Relaxed structures: R-3c IrF3(0001) on F-43m BAs(110)

4 cells of IrF3(0001) on 5 of BAs(110), with [1-210] along [001]; the film is strained by −0.2% and −2.2% in the plane and +1.7% along its normal. The learned potential PET-MAD placed the film on the substrate, for up to three pairs of terminations. DFT then relaxed up to 6 Å on each side of the interface, with the rest of the substrate held and the rest of the film rigid, and the same atoms of each slab alone.

The strained slab of R-3c IrF3(0001) alone (96 F and 32 Ir atoms), relaxed in r2SCAN+rVV10:
128
Lattice="0 4.7805 0 -16.9015 0 0 0 0 32" pbc="T T F"
F -16.74 3.859 6.866
F -9.864 0.333 7.801
Ir -0.684 2.505 7.849
F -2.557 3.285 7.801
F -7.094 1.245 8.019
F -15.889 1.488 8.136
Ir -8.013 4.321 8.094
F -9.133 2.674 8.287
F -1.682 0.871 8.363
F -13.16 1.113 8.38
F -6.188 3.568 8.429
F -4.501 1.209 8.455
F -11.543 3.192 8.518
F -14.435 3.53 8.526
Ir -10.124 3.973 9.427
Ir -1.664 4.029 9.448
Ir -14.448 1.918 9.466
Ir -5.936 1.881 9.511
F -11.471 0.221 10.504
F -5.914 0.235 10.696
F -3.116 0.166 10.699
F -14.464 0.287 10.715
F -1.717 2.509 10.743
F -15.913 2.617 10.668
F -13.034 2.6 10.726
F -7.461 2.587 10.691
F -8.886 0.201 10.758
F -0.438 0.171 10.751
F -10.114 2.604 10.849
F -4.623 2.657 10.799
Ir -11.61 1.75 11.846
Ir -3.18 1.767 11.877
Ir -15.861 4.203 11.864
Ir -7.391 4.216 11.856
F -10.225 0.922 13.041
F -1.764 0.929 13.03
F -15.81 1.042 13.042
F -13.081 0.99 12.973
F -4.635 1.03 13.037
F -7.35 1.055 13.042
F -14.442 3.356 13.014
F -11.623 3.361 13.032
F -8.82 3.435 13.034
F -5.995 3.361 13.016
F -3.152 3.405 13.044
F -0.396 3.415 13.023
Ir -8.82 1.788 14.188
Ir -0.37 1.788 14.188
Ir -13.046 4.178 14.188
Ir -4.595 4.178 14.188
F -14.501 0.152 15.34
F -11.634 0.245 15.336
F -8.775 0.157 15.347
F -6.05 0.152 15.34
F -3.184 0.245 15.336
F -0.324 0.157 15.347
F -13 2.548 15.347
F -10.276 2.542 15.34
F -4.549 2.548 15.347
F -1.825 2.542 15.34
F -15.86 2.635 15.336
F -7.409 2.635 15.336
Ir -14.456 1.789 16.495
Ir -6.005 1.789 16.495
Ir -10.23 4.179 16.495
Ir -1.78 4.179 16.495
F -15.911 1.03 17.643
F -7.461 1.03 17.643
F -11.686 3.42 17.643
F -3.235 3.42 17.643
F -13.052 0.944 17.656
F -4.601 0.944 17.656
F -10.181 1.03 17.652
F -1.73 1.03 17.652
F -8.826 3.335 17.656
F -0.375 3.335 17.656
F -14.406 3.42 17.652
F -5.955 3.42 17.652
Ir -11.637 1.788 18.801
Ir -3.187 1.788 18.801
Ir -15.863 4.178 18.801
Ir -7.412 4.178 18.801
F -14.451 0.245 19.95
F -6 0.245 19.95
F -10.226 2.635 19.95
F -1.775 2.635 19.95
F -11.592 0.157 19.961
F -8.867 0.152 19.953
F -3.141 0.157 19.961
F -0.417 0.152 19.953
F -15.817 2.548 19.961
F -13.093 2.542 19.953
F -7.366 2.548 19.961
F -4.642 2.542 19.953
Ir -8.851 1.803 21.103
Ir -0.4 1.803 21.103
Ir -13.047 4.172 21.147
Ir -4.596 4.172 21.147
F -10.394 1.064 22.147
F -1.943 1.064 22.147
F -13.114 1.076 22.221
F -4.663 1.076 22.221
F -8.907 3.479 22.206
F -0.456 3.479 22.206
F -15.947 0.96 22.321
F -7.497 0.96 22.321
F -14.44 3.396 22.383
F -11.595 3.405 22.385
F -5.989 3.396 22.383
F -3.145 3.405 22.385
Ir -14.48 1.73 23.534
Ir -6.029 1.73 23.534
Ir -10.297 4.431 23.516
Ir -1.846 4.431 23.516
F -11.731 0.398 24.449
F -3.28 0.398 24.449
F -14.782 0.073 24.641
F -6.331 0.073 24.641
F -13.132 2.46 24.637
F -4.681 2.46 24.637
F -9.256 0.925 24.68
F -0.806 0.925 24.68
Ir -16.608 4.052 24.838
Ir -8.157 4.052 24.838
F -15.67 2.353 25.01
F -7.22 2.353 25.01
F -10.01 3.232 25.11
F -1.559 3.232 25.11

The interface (70 As, 70 B, 96 F and 32 Ir atoms), relaxed in r2SCAN+rVV10:
268
Lattice="0 4.7805 0 -16.9015 0 0 0 0 56" pbc="T T F"
As -13.525 1.116 7.229
As -10.144 1.116 7.229
As -6.764 1.116 7.229
As -3.384 1.116 7.229
As -0.004 1.116 7.229
B -15.214 2.119 7.756
B -11.834 2.119 7.756
B -8.454 2.119 7.756
B -5.073 2.119 7.756
B -1.693 2.119 7.756
As -15.211 3.611 9.07
As -11.831 3.611 9.07
As -8.451 3.611 9.07
As -5.071 3.611 9.07
As -1.69 3.611 9.07
B -13.522 4.776 9.055
B -10.142 4.776 9.055
B -6.762 4.776 9.055
B -3.381 4.776 9.055
B -0.001 4.776 9.055
As -16.899 1.188 10.756
As -13.519 1.188 10.756
As -10.138 1.188 10.756
As -6.758 1.188 10.756
As -3.378 1.188 10.756
B -15.209 2.383 10.773
B -11.828 2.383 10.773
B -8.448 2.383 10.773
B -5.068 2.383 10.773
B -1.688 2.383 10.773
B -13.521 0 12.449
B -10.141 0 12.449
B -6.761 0 12.449
B -3.38 0 12.449
B 0 0 12.449
As -15.211 3.585 12.449
As -11.831 3.585 12.449
As -8.451 3.585 12.449
As -5.07 3.585 12.449
As -1.69 3.585 12.449
As -13.521 1.195 14.139
As -10.141 1.195 14.139
As -6.761 1.195 14.139
As -3.38 1.195 14.139
As 0 1.195 14.139
B -15.211 2.39 14.139
B -11.831 2.39 14.139
B -8.451 2.39 14.139
B -5.07 2.39 14.139
B -1.69 2.39 14.139
B -13.521 0 15.829
B -10.141 0 15.829
B -6.761 0 15.829
B -3.38 0 15.829
B 0 0 15.829
As -15.211 3.585 15.829
As -11.831 3.585 15.829
As -8.451 3.585 15.829
As -5.07 3.585 15.829
As -1.69 3.585 15.829
As -13.521 1.195 17.519
As -10.141 1.195 17.519
As -6.761 1.195 17.519
As -3.38 1.195 17.519
As 0 1.195 17.519
B -15.211 2.39 17.519
B -11.831 2.39 17.519
B -8.451 2.39 17.519
B -5.07 2.39 17.519
B -1.69 2.39 17.519
B -13.521 0 19.209
B -10.141 0 19.209
B -6.761 0 19.209
B -3.38 0 19.209
B 0 0 19.209
As -15.211 3.585 19.209
As -11.831 3.585 19.209
As -8.451 3.585 19.209
As -5.07 3.585 19.209
As -1.69 3.585 19.209
As -13.521 1.195 20.899
As -10.141 1.195 20.899
As -6.761 1.195 20.899
As -3.38 1.195 20.899
As 0 1.195 20.899
B -15.211 2.39 20.899
B -11.831 2.39 20.899
B -8.451 2.39 20.899
B -5.07 2.39 20.899
B -1.69 2.39 20.899
B -13.521 0 22.59
B -10.141 0 22.59
B -6.761 0 22.59
B -3.38 0 22.59
B 0 0 22.59
As -15.211 3.585 22.59
As -11.831 3.585 22.59
As -8.451 3.585 22.59
As -5.07 3.585 22.59
As -1.69 3.585 22.59
As -13.521 1.195 24.28
As -10.141 1.195 24.28
As -6.761 1.195 24.28
As -3.38 1.195 24.28
As 0 1.195 24.28
B -15.211 2.39 24.28
B -11.831 2.39 24.28
B -8.451 2.39 24.28
B -5.07 2.39 24.28
B -1.69 2.39 24.28
As -11.838 3.591 25.946
B -10.137 4.775 25.937
B -3.386 4.764 25.947
B -16.876 0.013 26.003
B -13.542 0.003 25.99
B -6.761 0 25.96
As -15.211 3.576 26.009
As -8.458 3.58 25.974
As -5.072 3.601 25.959
As -1.671 3.587 25.963
As -10.145 1.143 27.624
As -3.392 1.182 27.604
As -6.776 1.262 27.64
B -11.818 2.372 27.575
B -1.702 2.357 27.606
As -16.898 1.173 27.737
As -13.515 1.21 27.683
B -8.472 2.398 27.675
B -5.042 2.419 27.703
B -15.189 2.453 27.835
B -6.826 4.555 28.986
B -10.086 4.588 29.244
As -11.814 3.392 29.331
As -5.006 3.827 29.288
B -3.212 0.168 29.43
As -1.834 3.35 29.365
As -8.405 3.434 29.526
As -15.076 3.886 29.486
B -0.126 4.595 29.514
B -13.116 0.274 29.569
F -10.217 0.694 30.37
F -0.507 0.683 30.595
Ir -2.531 1.507 30.839
Ir -12.042 1.522 30.855
F -7.915 1.088 31.607
F -4.262 2.262 31.553
F -5.68 4.378 31.578
F -13.565 2.311 31.859
F -16.05 2.365 32.078
F -14.665 4.621 32.055
F -11.903 4.66 32.133
F -10.405 2.362 32.181
F -3.017 4.727 32.178
F -1.674 2.699 32.406
Ir -4.531 3.715 32.987
Ir -8.951 1.389 33.14
Ir -13.33 3.802 33.184
Ir -0.369 1.55 33.305
F -6.073 2.803 33.971
F -7.478 0.456 34.184
F -4.707 0.473 34.249
F -15.952 0.478 34.363
F -13.163 0.589 34.394
F -10.383 0.737 34.42
F -9.006 2.901 34.441
F -14.72 2.978 34.371
F -11.908 2.974 34.398
F -1.853 0.708 34.473
F -3.376 2.947 34.451
F -0.397 3.024 34.581
Ir -6.132 1.337 35.379
Ir -14.609 1.364 35.538
Ir -10.435 3.801 35.485
Ir -1.943 3.807 35.554
F -7.552 2.171 36.583
F -4.793 2.207 36.624
F -11.873 4.571 36.638
F -8.998 4.626 36.63
F -6.159 4.559 36.649
F -3.44 4.567 36.637
F -16.067 2.124 36.693
F -10.399 2.18 36.657
F -1.919 2.164 36.699
F -13.243 2.259 36.702
F -14.562 4.517 36.699
F -0.553 4.671 36.694
Ir -11.829 1.396 37.814
Ir -3.378 1.396 37.814
Ir -16.055 3.786 37.814
Ir -7.604 3.786 37.814
F -16.005 0.637 38.971
F -13.284 0.637 38.962
F -10.425 0.551 38.975
F -7.554 0.637 38.971
F -4.834 0.637 38.962
F -1.974 0.551 38.975
F -14.65 2.941 38.975
F -6.199 2.941 38.975
F -11.779 3.027 38.971
F -9.059 3.027 38.962
F -3.329 3.027 38.971
F -0.608 3.027 38.962
Ir -9.01 1.395 40.12
Ir -0.56 1.395 40.12
Ir -13.236 3.785 40.12
Ir -4.785 3.785 40.12
F -10.466 2.149 41.272
F -2.015 2.149 41.272
F -16.05 2.242 41.269
F -13.19 2.155 41.279
F -7.599 2.242 41.269
F -4.739 2.155 41.279
F -14.691 4.54 41.272
F -8.965 4.545 41.279
F -6.241 4.54 41.272
F -0.514 4.545 41.279
F -11.824 4.632 41.269
F -3.374 4.632 41.269
Ir -14.646 1.396 42.427
Ir -6.195 1.396 42.427
Ir -10.421 3.786 42.427
Ir -1.97 3.786 42.427
F -16.102 0.637 43.575
F -13.242 0.551 43.588
F -10.371 0.637 43.585
F -7.651 0.637 43.575
F -4.791 0.551 43.588
F -1.92 0.637 43.585
F -9.016 2.941 43.588
F -0.566 2.941 43.588
F -14.596 3.027 43.585
F -11.876 3.027 43.575
F -6.146 3.027 43.585
F -3.425 3.027 43.575
Ir -11.851 1.379 44.729
Ir -3.401 1.379 44.729
Ir -16.05 3.791 44.771
Ir -7.6 3.791 44.771
F -13.397 2.128 45.765
F -4.947 2.128 45.765
F -11.906 4.485 45.838
F -3.455 4.485 45.838
F -16.114 2.112 45.857
F -7.663 2.112 45.857
F -10.499 2.222 45.948
F -2.049 2.222 45.948
F -14.596 4.561 45.997
F -8.99 4.569 46.009
F -6.145 4.561 45.997
F -0.539 4.569 46.009
Ir -13.304 3.537 47.14
Ir -4.853 3.537 47.14
Ir -9.032 1.452 47.159
Ir -0.582 1.452 47.159
F -14.738 2.79 48.073
F -6.288 2.79 48.073
F -16.139 0.711 48.262
F -7.688 0.711 48.262
F -12.271 2.261 48.32
F -3.82 2.261 48.32
F -9.34 3.105 48.27
F -0.889 3.105 48.27
Ir -11.164 3.909 48.466
Ir -2.713 3.909 48.466
F -10.221 0.825 48.626
F -1.77 0.825 48.626
F -13.018 4.732 48.732
F -4.567 4.732 48.732

The strained slab of R-3c IrF3(0001) alone (96 F and 32 Ir atoms), relaxed in r2SCAN+rVV10:
128
Lattice="0 4.7805 0 -16.9015 0 0 0 0 30.24" pbc="T T F"
F -9.142 0.463 6.503
F -0.69 0.465 6.501
F -11.946 4.358 6.657
F -3.495 4.359 6.655
Ir -11.002 1.265 6.753
Ir -2.55 1.266 6.751
F -9.888 2.907 6.947
F -1.436 2.908 6.946
F -12.818 2.039 7.043
F -4.366 2.04 7.041
F -14.506 4.457 6.987
F -6.054 4.457 6.985
F -15.924 2.382 7.215
F -7.475 2.381 7.217
Ir -8.908 1.624 8.12
Ir -0.456 1.625 8.118
Ir -13.156 3.715 8.097
Ir -4.704 3.715 8.095
F -16.082 0.578 9.238
F -13.227 0.601 9.234
F -7.632 0.577 9.239
F -4.776 0.601 9.233
F -11.696 2.936 9.333
F -3.244 2.935 9.332
F -14.529 3.055 9.399
F -6.076 3.055 9.398
F -10.252 0.707 9.451
F -1.8 0.707 9.451
F -8.792 3.009 9.531
F -0.34 3.009 9.53
Ir -14.626 1.361 10.456
Ir -6.175 1.362 10.455
Ir -10.343 3.799 10.534
Ir -1.891 3.8 10.533
F -13.218 2.173 11.631
F -4.768 2.173 11.631
F -14.607 4.511 11.631
F -6.157 4.512 11.631
F -11.853 4.55 11.611
F -3.401 4.551 11.611
F -16.031 2.11 11.685
F -7.58 2.11 11.685
F -10.358 2.159 11.687
F -1.907 2.159 11.685
F -8.981 4.654 11.716
F -0.531 4.654 11.717
Ir -11.806 1.371 12.821
Ir -3.356 1.371 12.821
Ir -16.032 3.761 12.821
Ir -7.581 3.761 12.821
F -10.402 0.526 13.982
F -1.951 0.526 13.982
F -15.982 0.612 13.978
F -13.262 0.612 13.969
F -7.531 0.612 13.978
F -4.811 0.612 13.969
F -14.627 2.916 13.982
F -6.176 2.916 13.982
F -11.756 3.002 13.978
F -9.036 3.002 13.969
F -3.306 3.002 13.978
F -0.586 3.002 13.969
Ir -8.988 1.37 15.127
Ir -0.537 1.37 15.127
Ir -13.213 3.76 15.127
Ir -4.762 3.76 15.127
F -13.167 2.129 16.286
F -10.443 2.124 16.279
F -4.716 2.129 16.286
F -1.992 2.124 16.279
F -16.027 2.217 16.276
F -7.576 2.217 16.276
F -14.668 4.514 16.279
F -8.942 4.52 16.286
F -6.218 4.514 16.279
F -0.491 4.52 16.286
F -11.802 4.607 16.276
F -3.351 4.607 16.276
Ir -14.623 1.371 17.434
Ir -6.172 1.371 17.434
Ir -10.398 3.761 17.434
Ir -1.947 3.761 17.434
F -13.219 0.526 18.595
F -4.768 0.526 18.595
F -16.079 0.612 18.582
F -10.348 0.612 18.592
F -7.628 0.612 18.582
F -1.897 0.612 18.592
F -8.993 2.916 18.595
F -0.543 2.916 18.595
F -14.573 3.002 18.592
F -11.853 3.002 18.582
F -6.123 3.002 18.592
F -3.402 3.002 18.582
Ir -11.828 1.354 19.736
Ir -3.378 1.354 19.736
Ir -16.028 3.766 19.778
Ir -7.577 3.766 19.778
F -13.374 2.103 20.772
F -4.924 2.103 20.772
F -11.883 4.46 20.845
F -3.432 4.46 20.845
F -16.091 2.087 20.864
F -7.64 2.087 20.864
F -10.476 2.197 20.955
F -2.026 2.197 20.955
F -14.573 4.536 21.004
F -8.967 4.544 21.016
F -6.122 4.536 21.004
F -0.516 4.544 21.016
Ir -13.281 3.512 22.147
Ir -4.83 3.512 22.147
Ir -9.01 1.427 22.166
Ir -0.559 1.427 22.166
F -14.715 2.765 23.08
F -6.265 2.765 23.08
F -16.116 0.685 23.269
F -7.665 0.685 23.269
F -12.248 2.236 23.327
F -3.797 2.236 23.327
F -9.317 3.08 23.277
F -0.867 3.08 23.277
Ir -11.141 3.884 23.473
Ir -2.69 3.884 23.473
F -10.198 0.8 23.633
F -1.747 0.8 23.633
F -12.995 4.707 23.739
F -4.545 4.707 23.739
